Relaxed surfaces of Mg5Rh6Ge (Immm)

Miller indices refer to the conventional cell with roughly a = 4.4 Å, b = 6.2 Å, c = 13.1 Å. A slab's termination, or an adsorbate's site, needn't be the most stable one. Unless it was free, the lattice is the bulk crystal's, which may come from another functional.

A (100) slab (5 Ge, 25 Mg and 30 Rh atoms), relaxed in r2SCAN:
60
Lattice="6.1522 0 0 0 12.9887 0 0 0 23.0123" pbc="T T F"
Mg 3.076 2.344 7.003
Mg 3.076 10.645 7.003
Mg 0 2.113 7.092
Mg 3.076 6.494 7.061
Mg 0 10.875 7.092
Rh 1.432 4.459 7.25
Rh 4.72 4.459 7.25
Rh 1.432 8.53 7.25
Rh 4.72 8.53 7.25
Rh 1.716 0 7.343
Rh 4.437 0 7.343
Ge 0 6.494 7.31
Rh 1.596 2.108 9.293
Rh 4.556 2.108 9.293
Mg 3.076 4.347 9.327
Mg 3.076 8.642 9.327
Rh 1.596 10.881 9.293
Rh 4.556 10.881 9.293
Mg 0 0 9.356
Ge 3.076 0 9.419
Mg 0 4.231 9.378
Rh 1.462 6.494 9.396
Rh 4.69 6.494 9.396
Mg 0 8.757 9.378
Rh 1.621 0 11.506
Rh 4.531 0 11.506
Mg 0 2.15 11.506
Mg 3.076 2.249 11.506
Rh 1.502 4.401 11.506
Rh 4.65 4.401 11.506
Ge 0 6.494 11.506
Mg 3.076 6.494 11.506
Rh 1.502 8.588 11.506
Rh 4.65 8.588 11.506
Mg 3.076 10.74 11.506
Mg 0 10.839 11.506
Ge 3.076 0 13.593
Mg 0 4.231 13.635
Rh 1.462 6.494 13.616
Rh 4.69 6.494 13.616
Mg 0 8.757 13.635
Mg 0 0 13.657
Rh 1.596 2.108 13.719
Rh 4.556 2.108 13.719
Mg 3.076 4.347 13.686
Mg 3.076 8.642 13.686
Rh 1.596 10.881 13.719
Rh 4.556 10.881 13.719
Rh 1.716 0 15.669
Rh 4.437 0 15.669
Ge 0 6.494 15.703
Rh 1.432 4.459 15.762
Rh 4.72 4.459 15.762
Rh 1.432 8.53 15.762
Rh 4.72 8.53 15.762
Mg 0 2.113 15.921
Mg 0 10.875 15.921
Mg 3.076 2.344 16.009
Mg 3.076 6.494 15.951
Mg 3.076 10.645 16.009

A (001) slab (2 Ge, 10 Mg and 12 Rh atoms), relaxed in r2SCAN:
24
Lattice="4.3362 0 0 0 6.1522 0 0 0 25.3511" pbc="T T F"
Mg 0 0 7.017
Mg 0 3.076 7.219
Rh 2.168 1.455 7.476
Rh 2.168 4.697 7.476
Rh 0 1.437 9.394
Rh 0 4.715 9.394
Ge 2.168 0 9.492
Mg 2.168 3.076 9.476
Rh 2.168 1.489 11.545
Rh 2.168 4.663 11.545
Mg 0 3.076 11.552
Mg 0 0 11.651
Mg 2.168 3.076 13.7
Mg 2.168 0 13.799
Rh 0 1.587 13.806
Rh 0 4.565 13.806
Mg 0 0 15.875
Ge 0 3.076 15.859
Rh 2.168 1.639 15.957
Rh 2.168 4.514 15.957
Rh 0 1.621 17.875
Rh 0 4.531 17.875
Mg 2.168 0 18.132
Mg 2.168 3.076 18.334

A (123) slab (5 Ge, 25 Mg and 30 Rh atoms), relaxed in r2SCAN:
60
Lattice="7.506 0 0 0.0163 10.6329 0 0 0 23.175" pbc="T T F"
Mg 4.927 7.017 7.045
Mg 0.025 0.068 7.113
Mg 5.035 1.757 7.202
Mg 2.573 3.559 7.166
Mg 2.497 8.853 7.162
Rh 2.516 0.904 7.313
Rh 0.021 2.824 7.323
Rh 5.161 4.456 7.329
Rh 2.343 6.17 7.318
Ge 7.501 5.35 7.394
Rh 7.421 7.886 7.433
Rh 5.118 9.676 7.429
Rh 1.157 9.719 9.348
Mg 1.23 1.768 9.416
Rh 1.227 4.433 9.416
Mg 3.756 5.293 9.416
Rh 6.257 6.242 9.41
Rh 3.846 7.96 9.357
Ge 6.262 8.848 9.449
Mg 3.692 10.608 9.395
Rh 6.211 0.843 9.459
Rh 3.789 2.622 9.475
Mg 6.246 3.541 9.477
Mg 1.322 7.075 9.499
Rh 7.456 8.002 11.515
Mg 2.521 8.848 11.549
Rh 5.054 9.79 11.506
Rh 2.571 0.91 11.576
Ge 4.993 1.761 11.587
Rh 7.415 2.611 11.599
Mg 2.424 3.526 11.582
Mg 7.481 5.306 11.626
Mg 5.001 7.077 11.587
Mg 0.072 10.628 11.593
Rh 4.948 4.364 11.669
Rh 2.546 6.152 11.66
Rh 6.197 0.899 13.7
Rh 3.775 2.678 13.716
Ge 3.74 5.307 13.726
Mg 1.174 7.079 13.676
Mg 3.756 10.613 13.698
Mg 1.25 1.753 13.759
Mg 6.31 3.547 13.78
Rh 1.339 4.435 13.827
Rh 6.156 6.194 13.818
Rh 3.745 7.912 13.765
Mg 6.246 8.861 13.759
Rh 1.269 9.721 13.759
Rh 4.884 4.479 15.746
Rh 2.581 6.268 15.742
Ge 2.501 8.805 15.781
Rh 4.841 9.699 15.846
Rh 2.458 0.697 15.852
Rh 7.469 2.617 15.862
Rh 0.153 7.984 15.857
Mg 4.951 1.764 15.973
Mg 7.505 5.302 16.013
Mg 7.429 10.595 16.009
Mg 2.455 3.454 16.062
Mg 5.075 7.138 16.13

A (101) slab (6 Ge, 30 Mg and 36 Rh atoms), relaxed in r2SCAN:
72
Lattice="6.1522 0 0 0 13.6934 0 0 0 26.679" pbc="T T F"
Rh 1.35 6.037 7.463
Rh 4.802 6.037 7.463
Mg 0 1.527 7.838
Mg 3.076 1.622 7.83
Mg 3.076 8.124 7.777
Mg 0 8.366 7.763
Rh 1.46 3.557 8.561
Rh 4.692 3.557 8.561
Rh 1.659 10.313 8.637
Rh 4.494 10.313 8.637
Mg 0 12.276 9.097
Mg 3.076 5.469 9.336
Ge 3.076 12.281 9.321
Ge 0 5.482 9.421
Rh 1.59 0.567 9.727
Rh 4.562 0.567 9.727
Rh 1.486 7.5 9.873
Rh 4.666 7.5 9.873
Mg 0 2.632 10.555
Mg 3.076 2.731 10.571
Mg 3.076 9.492 10.619
Mg 0 9.609 10.595
Rh 1.609 11.653 11.277
Rh 4.543 11.653 11.277
Rh 1.449 4.77 11.355
Rh 4.703 4.77 11.355
Mg 0 0.001 11.905
Mg 3.076 0.104 11.943
Mg 3.076 6.844 11.964
Mg 0 6.939 11.996
Rh 1.482 2.116 12.708
Rh 4.67 2.116 12.708
Rh 1.578 8.972 12.681
Rh 4.574 8.972 12.681
Mg 0 10.966 13.318
Ge 3.076 10.959 13.297
Ge 0 4.089 13.382
Mg 3.076 4.081 13.361
Rh 1.498 6.076 13.998
Rh 4.654 6.076 13.998
Rh 1.594 12.932 13.971
Rh 4.558 12.932 13.971
Mg 0 1.25 14.736
Mg 3.076 8.108 14.683
Mg 0 8.204 14.715
Mg 3.076 1.354 14.774
Rh 1.627 10.278 15.324
Rh 4.526 10.278 15.324
Rh 1.467 3.395 15.403
Rh 4.685 3.395 15.403
Mg 3.076 5.439 16.084
Mg 0 5.555 16.06
Mg 0 12.317 16.108
Mg 3.076 12.415 16.124
Rh 1.59 7.548 16.806
Rh 4.562 7.548 16.806
Rh 1.486 0.788 16.952
Rh 4.666 0.788 16.952
Mg 0 9.579 17.343
Ge 3.076 9.566 17.258
Ge 0 2.767 17.358
Mg 3.076 2.772 17.582
Rh 1.417 4.735 18.042
Rh 4.735 4.735 18.042
Rh 1.616 11.491 18.118
Rh 4.537 11.491 18.118
Mg 0 13.426 18.849
Mg 3.076 13.521 18.841
Mg 3.076 6.681 18.916
Mg 0 6.924 18.902
Rh 1.726 9.011 19.216
Rh 4.426 9.011 19.216
